Relaxed structures from a DFT study of an O vacancy in a stack of orthorhombic Hf0.5Zr0.5O2 between TiN(111) electrodes

They can include metastable forms and reference structures, such as a clean host or a free molecule. Learned potentials proposed many of the starting structures, and made any amorphous part.

A periodic cell (Hf36N60O144Ti80Zr36, net moment 3.3 μB), relaxed in HSE06:
356
Lattice="15.1531 0 0 0 10.5307 0 -2.4378 1.1262 24.9902" pbc="T T T"
Ti 5.675 0.12 0.048
Ti 11.758 0.081 0.006
Ti 8.776 0.167 0.045
Ti 10.153 2.732 0.04
Ti 1.105 2.757 0.017
Ti 4.126 2.811 0.038
Ti 2.652 5.382 0.046
Ti 5.675 5.42 0.034
Ti 1.117 8.031 0.019
Ti 4.14 8.087 0.036
Ti 10.256 8.052 0.023
Ti 2.661 0.133 0.059
N 1.12 0.983 1.142
N 4.185 1.034 1.142
N 10.272 1.008 1.123
N 13.259 1.023 1.103
N 7.188 1.067 1.079
N 11.731 3.63 1.091
N 14.766 3.621 1.117
N 5.648 3.692 1.103
N 8.711 3.674 1.093
N 1.12 6.252 1.137
N 4.168 6.304 1.138
N 7.188 6.325 1.089
N 10.232 6.279 1.051
N 13.238 6.268 1.091
N 5.66 8.943 1.122
N 8.705 8.919 1.096
N 11.762 8.883 1.107
N 14.781 8.887 1.143
N 2.619 3.639 1.171
N 2.63 8.904 1.173
Ti 7.186 4.507 2.24
Ti 13.274 4.511 2.248
Ti 10.251 4.578 2.246
Ti 2.647 1.872 2.32
Ti 8.727 1.886 2.288
Ti 11.706 1.907 2.289
Ti 14.761 1.895 2.305
Ti 5.674 1.982 2.284
Ti 4.181 4.553 2.336
Ti 2.639 7.124 2.318
Ti 8.727 7.149 2.268
Ti 5.688 7.246 2.277
Ti 11.709 7.168 2.305
Ti 14.749 7.151 2.307
Ti 4.189 9.804 2.335
Ti 7.164 9.783 2.269
Ti 10.225 9.835 2.301
Ti 13.281 9.771 2.261
Ti 1.125 4.494 2.384
Ti 1.103 9.748 2.36
N 5.667 0.165 3.527
N 7.194 2.782 3.514
N 10.223 2.777 3.524
N 13.252 2.765 3.537
N 5.665 5.424 3.519
N 8.721 5.422 3.498
N 11.74 5.4 3.516
N 7.205 8.042 3.521
N 10.229 8.034 3.513
N 13.249 8.025 3.549
N 8.717 10.687 3.521
N 11.741 10.672 3.538
N 1.123 2.759 3.573
N 4.151 2.781 3.567
N 2.638 5.411 3.57
N 14.771 5.386 3.557
N 1.125 8.025 3.573
N 4.153 8.034 3.567
N 2.633 10.669 3.56
N 14.772 10.662 3.564
Ti 7.182 0.973 4.693
Ti 8.713 3.687 4.717
Ti 7.154 6.242 4.703
Ti 8.718 8.919 4.737
Ti 1.146 1.046 4.819
Ti 4.134 1.004 4.8
Ti 10.226 1.046 4.819
Ti 13.211 0.953 4.779
Ti -0.402 3.644 4.798
Ti 5.686 3.628 4.8
Ti 11.724 3.624 4.761
Ti 2.638 3.693 4.78
Ti 13.22 6.213 4.766
Ti 1.154 6.307 4.834
Ti 4.121 6.276 4.804
Ti 10.232 6.316 4.786
Ti -0.409 8.91 4.801
Ti 5.726 8.9 4.798
Ti 11.731 8.882 4.771
Ti 2.647 8.965 4.8
N 5.721 1.898 5.93
N 8.708 1.912 5.924
N 11.749 1.904 5.947
N 7.215 4.542 5.85
N 10.229 4.506 5.933
N 5.675 7.153 5.938
N 8.71 7.153 5.934
N 11.738 7.172 5.947
N 10.219 9.774 5.943
N 7.199 9.86 5.905
N 2.651 1.849 6.019
N -0.416 1.873 5.977
N 1.134 4.526 5.974
N 4.181 4.514 6
N 13.207 4.541 5.979
N -0.423 7.137 5.974
N 2.65 7.117 6.008
N 1.12 9.786 5.963
N 4.172 9.782 5.956
N 13.197 9.808 5.979
Ti 13.255 2.806 7.046
Ti 7.24 2.862 6.998
Ti 5.791 5.39 6.993
Ti 8.674 5.362 7.017
Ti 7.214 8.102 6.972
Ti 13.248 8.078 7.047
Ti 5.642 10.71 7.001
Ti 8.677 10.668 7.046
Ti 4.204 2.738 7.121
Ti 1.116 2.783 7.145
Ti -0.402 5.376 7.092
Ti 11.671 5.446 7.058
Ti 1.106 8.029 7.145
Ti 4.198 8.068 7.098
Ti -0.414 10.632 7.076
Ti 11.667 10.714 7.075
Ti 10.278 2.758 7.154
Ti 2.657 5.235 7.246
Ti 10.284 8.038 7.19
Ti 2.648 10.458 7.268
O 5.839 8.98 8.139
O 5.861 3.634 8.195
O 7.202 6.323 8.173
O 1.187 1.074 8.357
O 8.723 3.633 8.422
O 10.004 6.247 8.392
O 1.149 6.355 8.374
O 4.251 0.918 8.457
O 9.884 1.018 8.474
O -0.597 3.431 8.474
O -0.61 8.709 8.46
O 8.713 8.822 8.472
Zr 2.678 2.237 9.515
Zr 2.63 7.514 9.539
Zr 10.433 4.526 9.561
Zr 0.68 4.7 9.587
Zr 10.448 9.803 9.591
Zr 0.674 9.968 9.577
Zr 8.071 1.891 9.741
Zr 13.091 1.899 9.805
Zr 4.951 4.454 9.809
Zr 8.043 7.178 9.788
Zr 13.088 7.175 9.83
Zr 4.827 9.677 9.754
O 6.664 0.64 10.631
O 6.658 3.213 10.746
O 11.74 3.302 10.716
O 6.628 5.886 10.72
O 6.619 8.474 10.733
O 11.742 8.57 10.734
O 11.705 0.669 10.799
O 11.703 5.93 10.779
O 1.422 3.264 10.925
O 1.366 8.549 10.949
O -0.876 10.968 10.883
O 1.741 0.705 10.978
O -0.845 5.683 10.999
O 9.146 5.837 11.029
O 1.723 5.968 11.014
O 9.161 0.557 11.068
O 4.03 2.951 11.082
O 9.207 3.178 11.084
O 9.183 8.438 11.145
O 3.964 8.21 11.186
O -1.087 2.927 11.429
O -1.098 8.192 11.441
O 4.361 10.751 11.546
O 4.345 5.48 11.573
Hf 5.517 1.83 12.021
Hf 7.752 4.519 11.983
Hf 12.908 4.501 12.048
Hf 5.481 7.109 12.046
Hf 7.74 9.789 11.968
Hf 10.566 1.902 12.055
Hf 10.576 7.178 12.064
Hf 2.687 9.75 12.146
Hf 12.967 9.791 12.094
Hf 0.455 1.771 12.199
Hf 2.69 4.471 12.155
Hf 0.466 7.099 12.197
O 6.874 0.687 13.254
O 11.885 0.69 13.318
O 6.474 3.325 13.273
O 11.518 3.326 13.283
O 6.861 5.95 13.287
O 11.871 5.946 13.306
O 6.465 8.591 13.274
O 11.505 8.595 13.284
O 1.403 3.239 13.438
O 1.442 8.478 13.45
O 1.902 0.679 13.496
O 1.76 5.847 13.481
O 8.863 4.015 13.736
O 9.5 1.391 13.776
O 9.492 6.652 13.768
O 8.845 9.293 13.757
O -0.625 1.372 13.925
O 4.543 1.438 13.917
O -1.282 4.038 13.881
O 3.787 3.972 13.886
O -0.63 6.588 13.893
O 4.5 6.683 13.922
O 3.788 9.244 13.913
O -1.345 9.273 13.961
Zr 7.825 2.272 14.584
Zr 12.873 2.268 14.638
Zr 5.444 4.895 14.585
Zr 10.498 4.89 14.598
Zr 7.821 7.545 14.583
Zr 12.878 7.526 14.637
Zr 0.409 10.143 14.643
Zr 5.432 10.168 14.582
Zr 10.499 10.153 14.596
Zr 2.814 2.22 14.705
Zr 0.387 4.835 14.74
Zr 2.808 7.48 14.73
O 6.843 0.887 15.864
O 11.848 0.894 15.892
O 6.481 3.528 15.856
O 11.505 3.527 15.876
O 6.838 6.151 15.868
O 11.847 6.15 15.891
O 6.469 8.791 15.86
O 11.491 8.785 15.881
O 1.755 0.887 15.998
O 1.418 3.507 16.004
O 1.751 6.146 16
O 1.405 8.765 15.994
O 8.865 2.854 16.338
O 8.854 8.114 16.345
O -1.255 2.843 16.419
O 3.817 2.841 16.447
O 4.425 5.455 16.366
O 9.468 5.471 16.357
O -1.28 8.07 16.448
O 3.805 8.104 16.445
O 4.425 10.72 16.373
O 9.466 10.738 16.363
O -0.635 5.467 16.473
O -0.65 10.744 16.462
Hf 5.475 1.914 17.126
Hf 7.82 4.551 17.148
Hf 5.476 7.185 17.121
Hf 10.5 7.199 17.143
Hf 7.811 9.823 17.145
Hf 0.392 1.9 17.24
Hf 10.494 1.923 17.152
Hf 2.783 4.556 17.221
Hf 12.851 4.554 17.177
Hf 2.761 9.824 17.203
Hf 12.863 9.817 17.164
Hf 0.398 7.191 17.25
O 6.494 3.25 18.42
O 11.498 3.288 18.443
O 6.797 5.893 18.445
O 6.481 8.519 18.434
O 11.493 8.547 18.448
O 1.721 5.848 18.519
O 11.828 5.921 18.452
O 1.719 11.113 18.515
O 6.791 11.157 18.459
O 11.825 11.181 18.455
O 1.427 3.217 18.57
O 1.43 8.487 18.57
O 4.41 1.369 18.822
O 4.407 6.632 18.802
O 9.439 1.393 18.887
O -1.278 4.005 18.927
O 3.812 3.979 18.93
O 8.831 4.007 18.932
O 9.439 6.641 18.87
O 3.806 9.249 18.927
O -1.277 9.271 18.926
O 8.828 9.278 18.905
O -0.648 1.368 19.003
O -0.643 6.637 19.009
Zr 12.85 2.268 19.726
Zr 5.431 4.882 19.684
Zr 10.465 4.913 19.71
Zr 7.821 7.498 19.717
Zr 12.848 7.538 19.726
Zr 5.407 10.16 19.699
Zr 10.457 10.172 19.716
Zr 2.835 2.194 19.773
Zr 7.814 2.245 19.757
Zr 0.364 4.842 19.786
Zr 2.852 7.455 19.769
Zr 0.359 10.109 19.782
O 1.675 0.962 21.043
O 6.419 3.566 21.013
O 11.401 3.563 21.058
O 1.687 6.227 21.053
O 6.753 6.166 21.101
O 11.861 6.194 21.066
O 6.407 8.803 21.067
O 11.421 8.837 21.059
O 6.723 11.444 21.116
O 11.878 11.464 21.077
O 1.392 3.6 21.216
O 4.2 5.753 21.15
O 1.378 8.86 21.212
O 4.178 11.011 21.173
O -1.287 2.972 21.423
O 3.843 3.067 21.429
O 9.395 5.628 21.394
O -1.283 8.237 21.424
O 8.9 8.204 21.35
O 3.836 8.319 21.432
O 9.407 10.911 21.383
O 8.836 2.933 21.476
O -0.733 5.52 21.479
O -0.726 10.786 21.481
Hf 7.88 9.813 22.134
Hf 0.248 1.933 22.192
Hf 5.304 1.989 22.249
Hf 7.871 4.625 22.178
Hf 2.823 4.724 22.235
Hf 0.243 7.19 22.197
Hf 5.325 7.225 22.235
Hf 2.794 9.954 22.22
Hf 10.488 2.025 22.291
Hf 12.773 4.649 22.291
Hf 10.469 7.279 22.296
Hf 12.783 9.907 22.286
O 12.156 3.033 23.619
O 11.091 5.664 23.609
O 12.166 8.294 23.618
O 11.04 10.938 23.618
O 6.357 3.028 23.686
O 1.66 5.742 23.682
O 4.619 5.683 23.652
O 1.662 11.016 23.673
O 4.762 11.061 23.692
O 7.759 10.968 23.805
O 0.263 3.05 23.873
O 0.266 8.313 23.877
Ti 10.774 3.888 24.95
Ti 4.733 4.009 24.944
Ti 9.311 6.481 24.949
Ti 6.233 6.581 24.931
Ti 12.369 1.221 24.978
Ti 12.385 6.496 24.973
Ti 10.864 9.146 24.986
Ti 4.708 9.276 24.96
